Relaxed structures from a DFT study of the gas-phase ligand exchange IrCl(CO)3 + AlH(CH3)2 → IrH(CO)3 + Al(CH3)2Cl

They can include metastable forms and fragments. Learned potentials proposed many of the starting structures.

An intermediate (1 Al, 5 C, 1 Cl, 7 H, 1 Ir and 3 O atoms, singlet), relaxed in ωB97X-D3(BJ):
18
pbc="F F F"
Ir 0.325 0.327 1.574
C 0.953 -1.439 1.999
O 1.427 -2.449 2.231
C 0.934 2.123 1.262
O 1.397 3.147 1.073
C -0.252 0.699 3.388
O -0.594 0.916 4.449
Cl -2.088 0.106 0.558
Al -0.536 -0.205 -0.982
C -0.343 -2.079 -1.469
H -1.116 -2.386 -2.194
H -0.435 -2.743 -0.593
H 0.636 -2.277 -1.937
C -0.357 1.323 -2.173
H 0.62 1.325 -2.685
H -1.133 1.31 -2.958
H -0.455 2.279 -1.633
H 1.017 0.023 0.091
